Relaxed point defects in Ga3MgGeP5 (I-42d)

Each is one defect in a periodic cell, named by the atoms that it adds and removes. Nearby atoms may have rearranged, and its site needn't be the most stable one. Unless it was free, the lattice is the bulk crystal's, which may come from another functional.

One interstitial Ga atom (Ga49Ge16Mg16P80, charge +3), relaxed in r2SCAN:
161
Lattice="11.0938 0 0 5.5469 11.0938 0 2.7735 -2.7735 27.2256" pbc="T T T"
Ga 5.544 0.006 0.002
Ga 8.314 2.77 0.018
Ga 11.088 5.535 0.002
Ga 5.539 8.306 0.188
P 7.063 1.249 1.341
P 9.569 4.291 1.339
P 7.054 6.808 1.257
P 15.126 9.824 1.257
P 1.471 1.332 1.359
P 4.064 4.214 1.36
P 12.538 6.826 1.354
P 9.641 9.811 1.355
Mg 5.576 2.739 2.701
Mg 11.06 2.809 2.703
Mg 11.092 8.321 2.723
Ge 2.772 0.011 2.79
Ge 13.859 5.534 2.792
Ge 8.289 0.027 2.905
Ge 8.349 5.513 2.907
Mg 5.549 8.318 2.907
P 4.113 1.355 4.137
P 12.527 4.185 4.143
P 9.678 1.362 4.171
P 6.963 4.178 4.173
P 4.077 6.867 4.17
P 9.66 6.919 4.177
P 12.525 9.72 4.18
P 7.017 9.769 4.172
Ga 5.53 0.005 5.485
Ga 11.102 0.004 5.503
Ga 2.775 2.768 5.528
Ga 5.538 5.536 5.503
Ga 11.108 5.54 5.483
Ga 8.323 2.769 5.562
Ga 8.322 8.322 5.569
Ga 13.864 8.31 5.566
P 6.881 1.383 6.832
P 12.441 1.393 6.838
P 4.196 4.152 6.838
P 9.758 4.164 6.833
P 6.88 6.933 6.837
P 12.43 6.927 6.846
P 9.753 9.71 6.846
P 15.303 9.704 6.834
Ga 2.775 0.009 8.17
Ga 8.32 0 8.161
Ga 5.545 2.773 8.216
Ga 11.097 2.777 8.217
Ga 8.32 5.548 8.162
Ga 13.866 5.54 8.171
Ga 5.547 8.323 8.222
Ga 11.095 8.322 8.223
P 4.11 1.426 9.514
P 9.654 1.425 9.503
P 6.986 4.124 9.504
P 12.53 4.125 9.515
P 9.65 6.973 9.507
P 15.197 6.973 9.509
P 6.987 9.674 9.508
P 12.536 9.672 9.509
Ge 8.318 2.772 10.877
Ge 13.865 2.773 10.883
Mg 5.544 5.546 10.949
Ge 8.316 8.321 10.881
Ge 13.864 8.32 10.884
Mg 5.547 -0.001 10.955
Mg 11.091 0.003 10.952
Mg 11.087 5.549 10.953
P 7.014 1.472 12.296
P 12.56 1.47 12.298
P 4.078 4.077 12.295
P 9.623 4.075 12.294
P 7.01 7.016 12.294
P 12.557 7.016 12.296
P 9.622 9.624 12.295
P 15.171 9.625 12.296
Ga 2.77 -0.002 13.622
Ga 8.318 0.001 13.621
Ga 5.545 2.774 13.62
Ga 11.091 2.773 13.62
Ga 8.319 5.547 13.618
Ga 13.867 5.548 13.619
Ga 11.089 8.32 13.62
Ga 16.638 8.32 13.619
P 6.844 -1.305 14.94
P 12.391 -1.307 14.943
P 4.242 1.304 14.94
P 9.789 1.305 14.943
P 6.849 4.242 14.941
P 12.391 4.246 14.939
P 9.786 6.853 14.942
P 15.337 6.851 14.942
Mg 8.316 2.771 16.286
Mg 13.859 2.77 16.277
Mg 8.312 8.317 16.287
Mg 13.863 8.319 16.28
Ge 5.542 -0.002 16.355
Ge 11.089 -0.002 16.358
Ge 5.542 5.542 16.355
Ge 11.088 5.547 16.355
P 4.189 -1.334 17.726
P 9.737 -1.339 17.727
P 6.896 1.327 17.727
P 12.442 1.332 17.727
P 9.742 4.209 17.728
P 15.286 4.202 17.721
P 6.888 6.877 17.73
P 12.438 6.883 17.724
Ga 5.54 2.76 19.015
Ga 11.091 2.768 19.019
Ga 11.087 8.323 19.015
Ga 16.63 8.316 19.02
Ga 8.314 -0.01 19.076
Ga 13.865 0.001 19.076
Ga 8.315 5.541 19.068
Ga 13.862 5.541 19.055
P 6.918 -1.434 20.405
P 12.473 -1.434 20.393
P 4.159 1.428 20.408
P 9.703 1.426 20.396
P 6.925 4.105 20.391
P 12.482 4.113 20.391
P 9.697 6.984 20.39
P 15.23 6.978 20.392
Ga 5.538 -0.004 21.708
Ga 11.087 -0.005 21.687
Ga 8.298 2.748 21.73
Ga 13.869 2.777 21.745
Ga 16.62 5.537 21.656
Ga 11.093 5.554 21.659
Ga 8.326 8.338 21.734
Ga 13.846 8.316 21.748
P 9.688 4.182 23.025
P 18.03 6.902 23.027
P 4.116 -1.344 23.104
P 9.657 -1.343 23.064
P 6.963 1.336 23.1
P 12.512 1.342 23.06
P 15.236 4.215 23.077
P 12.485 6.87 23.078
Ge 8.313 5.543 24.256
Ge 8.305 -0.033 24.418
Ge 13.861 0.027 24.414
Ge 13.862 5.542 24.392
Mg 5.489 2.724 24.508
Mg 11.088 2.76 24.489
Mg 16.632 8.329 24.488
Mg 11.134 8.356 24.512
P 12.525 -1.254 25.842
P 9.649 1.247 25.841
P 12.607 4.199 25.834
P 15.115 6.888 25.832
P 7.02 -1.302 25.915
P 15.15 1.292 25.912
P 7.049 4.277 25.884
P 9.572 6.807 25.893
Ga 13.84 -2.585 27.205
Ga 5.541 -0.001 27.217
Ga 8.332 2.579 27.2
Ga 11.282 5.523 27.201
Ga 16.441 5.567 27.199

One interstitial Ga atom (Ga49Ge16Mg16P80, charge +1), relaxed in r2SCAN:
161
Lattice="11.0938 0 0 5.5469 11.0938 0 2.7735 -2.7735 27.2256" pbc="T T T"
P 1.468 1.303 1.31
P 7.033 1.324 1.287
P 4.081 4.242 1.31
P 9.608 4.222 1.289
P 6.992 6.837 1.293
P 12.578 6.835 1.297
P 9.608 9.804 1.299
P 15.195 9.804 1.293
Mg 5.539 2.755 2.643
Mg 11.105 2.791 2.644
Mg 5.545 8.319 2.645
Mg 11.092 8.318 2.566
Ge 2.762 -0.003 2.735
Ge 8.395 0.077 2.69
Ge 8.243 5.469 2.691
Ge 13.878 5.549 2.733
P 4.086 1.365 4.096
P 9.691 1.394 4.124
P 6.953 4.148 4.127
P 12.559 4.18 4.098
P 4.136 6.884 4.106
P 9.612 6.859 4.071
P 6.955 9.753 4.104
P 12.572 9.781 4.07
Ga 11.099 0.023 5.432
Ga 5.549 0.099 5.424
Ga 11.092 5.448 5.423
Ga 5.542 5.521 5.432
Ga 11.09 8.323 5.384
Ga 2.777 2.771 5.497
Ga 8.324 2.771 5.486
Ga 8.209 8.314 5.489
Ga 13.972 8.323 5.486
P 6.906 1.396 6.823
P 12.424 1.405 6.813
P 4.216 4.142 6.815
P 9.738 4.149 6.824
P 6.858 6.908 6.826
P 15.326 9.726 6.821
P 12.474 6.888 6.857
P 9.708 9.752 6.858
Ga 8.328 0 8.136
Ga 8.314 5.543 8.138
Ga 2.714 0.066 8.203
Ga 5.552 2.772 8.198
Ga 11.09 2.772 8.199
Ga 13.922 5.482 8.202
Ga 5.547 8.32 8.201
Ga 11.095 8.322 8.291
P 4.112 1.438 9.524
P 9.655 1.42 9.505
P 6.985 4.125 9.505
P 12.529 4.108 9.525
P 9.635 6.959 9.522
P 15.214 6.973 9.516
P 6.973 9.667 9.517
P 12.556 9.682 9.525
Ge 8.32 2.773 10.876
Ge 13.868 2.773 10.901
Ge 8.31 8.323 10.894
Ge 13.878 8.313 10.895
Mg 5.546 0.004 10.961
Mg 11.087 0.004 10.961
Mg 5.553 5.543 10.96
Mg 11.094 5.543 10.96
P 7.015 1.476 12.303
P 12.564 1.464 12.311
P 4.078 4.081 12.311
P 9.626 4.07 12.302
P 7.011 7.016 12.311
P 12.559 7.016 12.304
P 9.627 9.623 12.303
P 15.174 9.625 12.311
Ga 2.774 -0.005 13.641
Ga 8.317 0.002 13.638
Ga 5.548 2.777 13.639
Ga 11.095 2.771 13.638
Ga 8.325 5.545 13.636
Ga 13.87 5.552 13.641
Ga 11.093 8.32 13.637
Ga 16.64 8.321 13.642
P 6.845 -1.302 14.956
P 12.395 -1.306 14.962
P 4.245 1.304 14.954
P 9.791 1.304 14.956
P 6.85 4.246 14.958
P 12.395 4.246 14.955
P 9.795 6.849 14.957
P 15.339 6.854 14.963
Mg 8.321 2.774 16.309
Mg 13.867 2.774 16.306
Mg 8.322 8.318 16.31
Mg 13.865 8.324 16.31
Ge 5.545 0.002 16.384
Ge 11.093 0.002 16.384
Ge 5.549 5.548 16.387
Ge 11.096 5.547 16.386
P 4.193 -1.333 17.742
P 9.742 -1.333 17.743
P 6.901 1.333 17.742
P 12.446 1.335 17.742
P 9.741 4.213 17.743
P 15.288 4.212 17.742
P 6.9 6.883 17.746
P 12.446 6.884 17.744
Ga 5.548 2.773 19.045
Ga 11.094 2.774 19.047
Ga 11.092 8.322 19.046
Ga 16.64 8.321 19.048
Ga 8.322 0.001 19.107
Ga 13.867 0.002 19.106
Ga 8.32 5.547 19.107
Ga 13.867 5.547 19.105
P 6.933 -1.435 20.415
P 12.48 -1.434 20.417
P 4.161 1.437 20.415
P 9.708 1.436 20.418
P 6.931 4.112 20.416
P 12.477 4.114 20.416
P 9.707 6.983 20.416
P 15.254 6.981 20.416
Ga 5.546 0 21.721
Ga 11.093 0 21.727
Ga 16.64 5.547 21.726
Ga 11.093 5.551 21.726
Ga 8.319 2.774 21.781
Ga 13.866 2.775 21.778
Ga 8.321 8.321 21.782
Ga 13.868 8.32 21.779
P 4.13 -1.336 23.089
P 9.669 -1.335 23.09
P 6.961 1.338 23.087
P 12.517 1.336 23.088
P 9.671 4.214 23.087
P 15.216 4.213 23.09
P 6.97 6.88 23.088
P 12.518 6.882 23.091
Ge 8.315 0.004 24.436
Ge 13.868 -0.002 24.437
Ge 8.322 5.548 24.443
Ge 13.867 5.547 24.447
Mg 5.537 2.772 24.523
Mg 11.096 2.779 24.516
Mg 11.102 8.323 24.524
Mg 16.638 8.316 24.518
P 7.024 -1.3 25.882
P 12.573 -1.313 25.863
P 9.611 1.316 25.859
P 15.164 1.299 25.882
P 7.009 4.248 25.87
P 12.568 4.24 25.882
P 9.632 6.846 25.872
P 15.168 6.851 25.882
Ga 8.328 -2.768 27.199
Ga 5.548 0 27.201
Ga 11.092 0.003 27.153
Ga 8.302 2.773 27.184
Ga 13.86 2.765 27.2
Ga 11.089 5.535 27.198
Ga 16.648 5.557 27.197
Ga 8.338 8.322 27.185

One interstitial Ga atom (Ga49Ge16Mg16P80, charge +2, atomic moments summing to 0.6 μB), relaxed in r2SCAN:
161
Lattice="11.0938 0 0 5.5469 11.0938 0 2.7735 -2.7735 27.2256" pbc="T T T"
Ga 5.545 0.013 0.006
Ga 11.086 0.147 -0.002
Ga 8.316 2.77 0.017
Ga 11.086 5.525 0.006
Ga 8.474 8.313 -0.001
Ga 13.702 8.321 -0.001
Ga 5.541 8.312 0.133
P 7.021 1.295 1.339
P 9.611 4.244 1.34
P 7.028 6.834 1.324
P 15.151 9.798 1.323
P 1.481 1.328 1.361
P 4.055 4.214 1.36
P 12.525 6.821 1.362
P 9.651 9.814 1.363
Mg 5.556 2.759 2.718
Mg 11.08 2.785 2.72
Mg 11.09 8.32 2.733
Ge 2.777 0.009 2.793
Ge 13.854 5.534 2.792
Ge 8.275 0.04 2.853
Ge 8.36 5.5 2.855
Mg 5.543 8.318 2.882
P 4.11 1.353 4.152
P 9.659 1.36 4.165
P 6.978 4.179 4.167
P 12.527 4.188 4.156
P 4.075 6.869 4.175
P 9.66 6.901 4.17
P 12.523 9.736 4.171
P 7.013 9.764 4.174
Ga 5.533 0 5.483
Ga 11.095 0.007 5.485
Ga 2.773 2.77 5.532
Ga 5.544 5.535 5.486
Ga 11.102 5.543 5.484
Ga 8.32 2.769 5.552
Ga 8.326 8.315 5.551
Ga 13.857 8.318 5.551
P 6.881 1.381 6.837
P 12.433 1.391 6.838
P 4.204 4.154 6.837
P 9.755 4.162 6.837
P 6.88 6.931 6.834
P 12.429 6.931 6.846
P 9.752 9.705 6.844
P 15.301 9.706 6.83
Ga 2.77 0.003 8.157
Ga 8.319 -0.003 8.153
Ga 5.545 2.77 8.212
Ga 11.095 2.777 8.212
Ga 8.319 5.548 8.154
Ga 13.867 5.542 8.158
Ga 5.544 8.321 8.209
Ga 11.092 8.321 8.218
P 4.105 1.422 9.51
P 9.652 1.423 9.503
P 6.985 4.124 9.504
P 12.532 4.125 9.512
P 9.648 6.972 9.509
P 15.199 6.97 9.506
P 6.981 9.672 9.505
P 12.533 9.671 9.509
Mg 5.544 -0.001 10.949
Mg 11.088 0.001 10.947
Ge 8.316 2.772 10.872
Ge 13.864 2.772 10.877
Mg 5.544 5.545 10.945
Mg 11.089 5.548 10.948
Ge 8.313 8.322 10.874
Ge 13.865 8.319 10.874
P 7.012 1.471 12.294
P 12.558 1.469 12.296
P 4.076 4.075 12.294
P 9.622 4.074 12.292
P 7.01 7.017 12.293
P 12.558 7.018 12.294
P 9.62 9.622 12.294
P 15.169 9.622 12.295
Ga 2.771 -0.001 13.62
Ga 8.318 0 13.619
Ga 5.545 2.773 13.618
Ga 11.091 2.773 13.617
Ga 8.318 5.546 13.616
Ga 13.865 5.547 13.617
Ga 11.089 8.32 13.617
Ga 16.638 8.32 13.618
P 6.844 -1.305 14.94
P 12.392 -1.306 14.942
P 4.243 1.304 14.941
P 9.789 1.305 14.942
P 6.847 4.242 14.941
P 12.39 4.244 14.94
P 9.786 6.853 14.942
P 15.335 6.851 14.941
Mg 8.315 2.771 16.287
Mg 13.862 2.773 16.28
Mg 8.315 8.32 16.288
Mg 13.861 8.318 16.281
Ge 5.543 -0.002 16.359
Ge 11.09 -0.001 16.359
Ge 5.543 5.546 16.357
Ge 11.087 5.547 16.358
P 4.19 -1.333 17.728
P 9.738 -1.339 17.723
P 6.897 1.327 17.728
P 12.443 1.334 17.723
P 9.74 4.209 17.728
P 15.287 4.208 17.721
P 6.893 6.879 17.729
P 12.439 6.881 17.723
Ga 5.54 2.764 19.017
Ga 11.09 2.767 19.02
Ga 11.09 8.321 19.018
Ga 16.634 8.319 19.021
Ga 8.317 -0.01 19.079
Ga 13.863 0.003 19.08
Ga 8.317 5.544 19.076
Ga 13.864 5.544 19.065
P 6.923 -1.437 20.403
P 12.472 -1.431 20.395
P 4.157 1.434 20.404
P 9.702 1.427 20.395
P 6.925 4.105 20.39
P 12.478 4.112 20.388
P 9.703 6.984 20.392
P 15.24 6.98 20.39
Ga 5.539 -0.003 21.701
Ga 11.086 -0.002 21.698
Ga 8.303 2.754 21.737
Ga 13.861 2.775 21.75
Ga 16.623 5.539 21.668
Ga 11.098 5.553 21.672
Ga 8.323 8.335 21.737
Ga 13.859 8.316 21.752
P 9.688 4.186 23.029
P 18.032 6.902 23.03
P 4.109 -1.331 23.086
P 9.664 -1.342 23.073
P 6.97 1.326 23.084
P 12.51 1.339 23.071
P 15.219 4.219 23.071
P 12.504 6.871 23.074
Ge 8.313 5.543 24.284
Ge 8.312 -0.021 24.432
Ge 13.858 0.018 24.432
Ge 13.863 5.543 24.419
Mg 5.49 2.721 24.476
Mg 11.087 2.769 24.503
Mg 16.635 8.321 24.504
Mg 11.136 8.366 24.479
P 7.018 -1.303 25.904
P 12.535 -1.277 25.861
P 9.643 1.268 25.859
P 15.159 1.296 25.903
P 7.007 4.235 25.852
P 12.593 4.209 25.859
P 9.62 6.849 25.854
P 15.132 6.878 25.859
Ga 5.541 -0.003 27.218
Ga 8.32 2.616 27.222

One interstitial Ge atom (Ga48Ge17Mg16P80, charge +2), relaxed in r2SCAN:
161
Lattice="11.0938 0 0 5.5469 11.0938 0 2.7735 -2.7735 27.2256" pbc="T T T"
Ga 5.505 0.039 0.001
Ga 8.368 2.725 0.004
P 1.473 1.317 1.342
P 7.044 1.269 1.32
P 4.061 4.241 1.315
P 9.6 4.275 1.319
P 12.559 6.84 1.314
P 6.988 6.855 1.314
P 9.621 9.81 1.341
P 15.192 9.756 1.325
Ge 4.282 7.052 1.364
Mg 5.593 2.786 2.666
Mg 11.047 2.767 2.667
Mg 11.094 8.332 2.685
Ge 8.312 -0.022 2.8
Ge 2.825 0.065 2.777
Ge 8.312 5.546 2.796
Ge 13.749 5.429 2.856
Mg 5.742 8.502 2.923
P 9.653 1.345 4.132
P 4.157 1.407 4.136
P 6.995 4.19 4.139
P 4.087 6.879 4.118
P 9.66 6.913 4.125
P 12.518 9.735 4.142
P 12.453 4.115 4.211
P 7.119 9.878 4.259
Ga 5.557 0.022 5.463
Ga 11.092 0.054 5.497
Ga 8.329 2.77 5.521
Ga 5.576 5.542 5.459
Ga 11.062 5.56 5.483
Ga 13.859 8.347 5.522
Ga 2.8 2.759 5.551
Ga 8.381 8.324 5.556
P 6.897 1.395 6.823
P 4.216 4.182 6.821
P 9.748 4.162 6.832
P 12.442 6.936 6.813
P 6.897 6.951 6.81
P 9.782 9.729 6.841
P 15.312 9.717 6.814
P 12.442 1.409 6.854
Ga 8.328 0.011 8.145
Ga 8.318 5.554 8.144
Ga 13.873 5.558 8.147
Ga 2.78 0.006 8.158
Ga 5.559 2.786 8.198
Ga 11.105 2.797 8.22
Ga 5.556 8.332 8.195
Ga 11.12 8.339 8.202
P 4.116 1.437 9.495
P 9.663 1.433 9.498
P 6.989 4.137 9.5
P 12.542 4.149 9.508
P 9.661 6.983 9.483
P 15.208 6.984 9.49
P 6.993 9.675 9.498
P 12.553 9.679 9.502
Mg 5.555 0.009 10.936
Mg 11.101 0.009 10.94
Ge 8.322 2.779 10.867
Ge 13.875 2.785 10.868
Mg 5.545 5.557 10.941
Mg 11.09 5.565 10.944
Ge 8.325 8.322 10.865
Ge 13.881 8.33 10.874
P 7.021 1.476 12.289
P 12.57 1.48 12.285
P 4.082 4.085 12.291
P 9.628 4.082 12.284
P 7.019 7.021 12.286
P 12.566 7.029 12.287
P 9.63 9.631 12.279
P 15.184 9.633 12.291
Ga 2.776 0.003 13.612
Ga 8.324 0.004 13.619
Ga 5.551 2.779 13.615
Ga 11.096 2.779 13.612
Ga 8.323 5.551 13.616
Ga 13.868 5.555 13.617
Ga 11.097 8.331 13.613
Ga 16.646 8.325 13.616
P 6.852 -1.301 14.942
P 12.401 -1.301 14.939
P 4.248 1.307 14.934
P 9.797 1.309 14.939
P 6.851 4.246 14.94
P 12.397 4.247 14.938
P 9.797 6.857 14.935
P 15.342 6.856 14.939
Mg 8.323 2.776 16.287
Mg 13.866 2.771 16.283
Mg 8.323 8.321 16.286
Mg 13.869 8.321 16.29
Ge 5.546 0.003 16.359
Ge 11.095 0.001 16.36
Ge 5.548 5.55 16.36
Ge 11.095 5.551 16.359
P 4.194 -1.331 17.727
P 9.743 -1.333 17.73
P 6.9 1.335 17.725
P 12.446 1.334 17.728
P 9.743 4.216 17.727
P 15.291 4.208 17.723
P 6.899 6.883 17.726
P 12.447 6.88 17.731
Ga 5.549 2.773 19.023
Ga 11.094 2.775 19.022
Ga 11.092 8.323 19.021
Ga 16.638 8.317 19.024
Ga 8.32 0.002 19.083
Ga 13.868 0.001 19.085
Ga 8.316 5.548 19.081
Ga 13.869 5.538 19.079
P 6.929 -1.433 20.397
P 12.479 -1.438 20.399
P 4.166 1.435 20.4
P 9.707 1.441 20.398
P 6.928 4.113 20.404
P 12.477 4.11 20.402
P 9.699 6.985 20.391
P 15.249 6.977 20.397
Ga 5.546 0.002 21.699
Ga 11.094 0.005 21.684
Ga 11.076 5.548 21.681
Ga 16.633 5.548 21.698
Ga 13.858 8.309 21.741
Ga 8.318 2.773 21.753
Ga 13.871 2.769 21.752
Ga 8.325 8.324 21.756
P 9.669 -1.344 23.041
P 4.13 -1.334 23.079
P 6.97 1.339 23.081
P 12.523 1.324 23.069
P 9.671 4.208 23.077
P 15.208 4.221 23.086
P 6.967 6.881 23.076
P 12.485 6.885 23.051
Ge 8.314 -0.034 24.39
Ge 13.867 -0.009 24.427
Ge 8.343 5.57 24.414
Ge 13.818 5.552 24.397
Mg 5.524 2.76 24.503
Mg 11.137 2.796 24.48
Mg 11.11 8.34 24.505
Mg 16.666 8.362 24.475
P 9.729 1.202 25.786
P 15.074 6.958 25.783
P 7.011 -1.274 25.885
P 12.594 -1.328 25.894
P 15.146 1.311 25.872
P 7.025 4.247 25.865
P 12.558 4.264 25.896
P 9.639 6.864 25.863
Ga 8.451 2.613 27.052
Ga 16.486 5.681 27.058
Ga 5.509 0.004 27.184
Ga 13.845 2.767 27.187
Ga 11.093 5.596 27.201
Ga 8.378 8.319 27.205

One interstitial Ge atom (Ga48Ge17Mg16P80, charge +1, atomic moments summing to 0.5 μB), loosely relaxed in r2SCAN:
161
Lattice="11.0938 0 0 5.5469 11.0938 0 2.7735 -2.7735 27.2256" pbc="T T T"
Ga 5.498 0.045 0.006
Ga 8.366 2.72 0.007
Ga 8.301 8.341 0.002
Ga 5.59 11.06 0.005
P 1.475 1.305 1.336
P 7.012 1.298 1.321
P 9.633 4.243 1.312
P 4.071 4.268 1.288
P 6.985 6.837 1.344
P 12.579 6.866 1.28
Ge 4.297 7.087 1.319
P 15.174 9.74 1.346
P 9.618 9.802 1.342
Mg 5.576 2.82 2.666
Mg 11.064 2.752 2.677
Mg 11.112 8.327 2.677
Ge 8.304 0.008 2.796
Ge 2.826 0.062 2.78
Ge 13.727 5.422 2.847
Ge 8.358 5.537 2.787
Mg 5.743 8.499 2.902
P 4.156 1.416 4.138
P 9.655 1.367 4.148
P 7.016 4.196 4.138
P 4.091 6.888 4.093
P 9.69 6.913 4.14
P 12.514 9.745 4.142
P 12.426 4.083 4.251
P 7.115 9.871 4.259
Ga 5.572 5.549 5.433
Ga 5.558 0.026 5.457
Ga 11.092 0.061 5.493
Ga 8.336 2.783 5.53
Ga 11.067 5.548 5.498
Ga 13.865 8.343 5.497
Ga 2.786 2.752 5.559
Ga 8.392 8.324 5.551
P 6.898 1.399 6.827
P 4.219 4.184 6.814
P 12.45 6.939 6.815
P 6.894 6.952 6.806
P 9.788 9.731 6.848
P 15.309 9.719 6.81
P 12.445 1.394 6.873
P 9.738 4.175 6.859
Ga 8.33 0.013 8.139
Ga 13.88 5.56 8.139
Ga 2.783 -0.003 8.168
Ga 5.557 2.791 8.193
Ga 11.106 2.799 8.218
Ga 8.31 5.565 8.154
Ga 5.556 8.335 8.187
Ga 11.127 8.337 8.202
P 4.12 1.44 9.5
P 9.662 1.435 9.502
P 6.982 4.14 9.509
P 12.548 4.149 9.509
P 9.662 6.988 9.491
P 15.214 6.983 9.492
P 6.99 9.672 9.507
P 12.555 9.684 9.506
Mg 5.555 0.011 10.935
Mg 11.098 0.009 10.939
Ge 8.32 2.781 10.865
Ge 13.877 2.786 10.867
Mg 5.544 5.56 10.945
Mg 11.094 5.565 10.939
Ge 8.326 8.324 10.867
Ge 13.883 8.33 10.866
P 7.019 1.478 12.292
P 12.569 1.48 12.285
P 4.082 4.087 12.295
P 9.629 4.084 12.284
P 7.022 7.023 12.291
P 12.569 7.031 12.286
P 9.629 9.634 12.284
P 15.182 9.631 12.293
Ga 2.776 0.007 13.612
Ga 8.323 0.005 13.617
Ga 5.549 2.78 13.615
Ga 11.097 2.78 13.609
Ga 8.324 5.551 13.616
Ga 13.867 5.556 13.617
Ga 11.097 8.331 13.61
Ga 16.646 8.326 13.616
P 6.851 -1.301 14.942
P 12.401 -1.299 14.94
P 4.249 1.308 14.938
P 9.798 1.309 14.938
P 6.853 4.245 14.941
P 12.397 4.247 14.938
P 9.797 6.858 14.936
P 15.342 6.858 14.941
Mg 8.325 2.775 16.286
Mg 13.867 2.773 16.283
Mg 8.321 8.321 16.286
Mg 13.867 8.322 16.291
Ge 5.547 0.003 16.361
Ge 11.096 0.002 16.361
Ge 5.547 5.548 16.359
Ge 11.094 5.552 16.359
P 4.194 -1.332 17.724
P 9.743 -1.332 17.728
P 6.902 1.336 17.724
P 12.448 1.335 17.726
P 9.741 4.218 17.725
P 15.291 4.209 17.722
P 6.897 6.882 17.724
P 12.447 6.879 17.729
Ga 5.548 2.771 19.024
Ga 11.092 2.775 19.019
Ga 11.091 8.321 19.021
Ga 16.639 8.319 19.024
Ga 8.319 0.001 19.085
Ga 13.869 0.001 19.086
Ga 8.313 5.548 19.083
Ga 13.867 5.537 19.082
P 6.928 -1.435 20.395
P 12.48 -1.437 20.396
P 4.164 1.436 20.401
P 9.706 1.441 20.394
P 6.926 4.112 20.401
P 12.472 4.109 20.398
P 9.697 6.985 20.388
P 15.251 6.975 20.393
Ga 5.543 -0.003 21.703
Ga 11.093 0.007 21.687
Ga 11.075 5.548 21.685
Ga 16.632 5.547 21.703
Ga 13.857 8.307 21.742
Ga 8.317 2.772 21.755
Ga 13.867 2.77 21.756
Ga 8.324 8.322 21.759
P 9.666 -1.342 23.033
P 4.126 -1.338 23.08
P 6.969 1.333 23.071
P 12.527 1.318 23.068
P 9.671 4.205 23.071
P 15.202 4.223 23.081
P 6.969 6.878 23.071
P 12.481 6.887 23.05
Ge 8.317 -0.031 24.396
Ge 13.863 -0.019 24.444
Ge 8.334 5.555 24.42
Ge 13.815 5.556 24.407
Mg 5.513 2.748 24.489
Mg 11.146 2.8 24.479
Mg 11.098 8.329 24.517
Mg 16.668 8.366 24.467
P 9.745 1.205 25.775
P 7.009 4.227 25.832
P 15.067 6.983 25.768
P 7.004 -1.274 25.878
P 12.594 -1.348 25.902
P 15.147 1.306 25.871
P 12.558 4.264 25.902
P 9.634 6.846 25.873
Ga 16.469 5.686 27.041
Ga 8.455 2.606 27.053
Ga 5.517 0.011 27.194
Ga 13.859 2.772 27.197
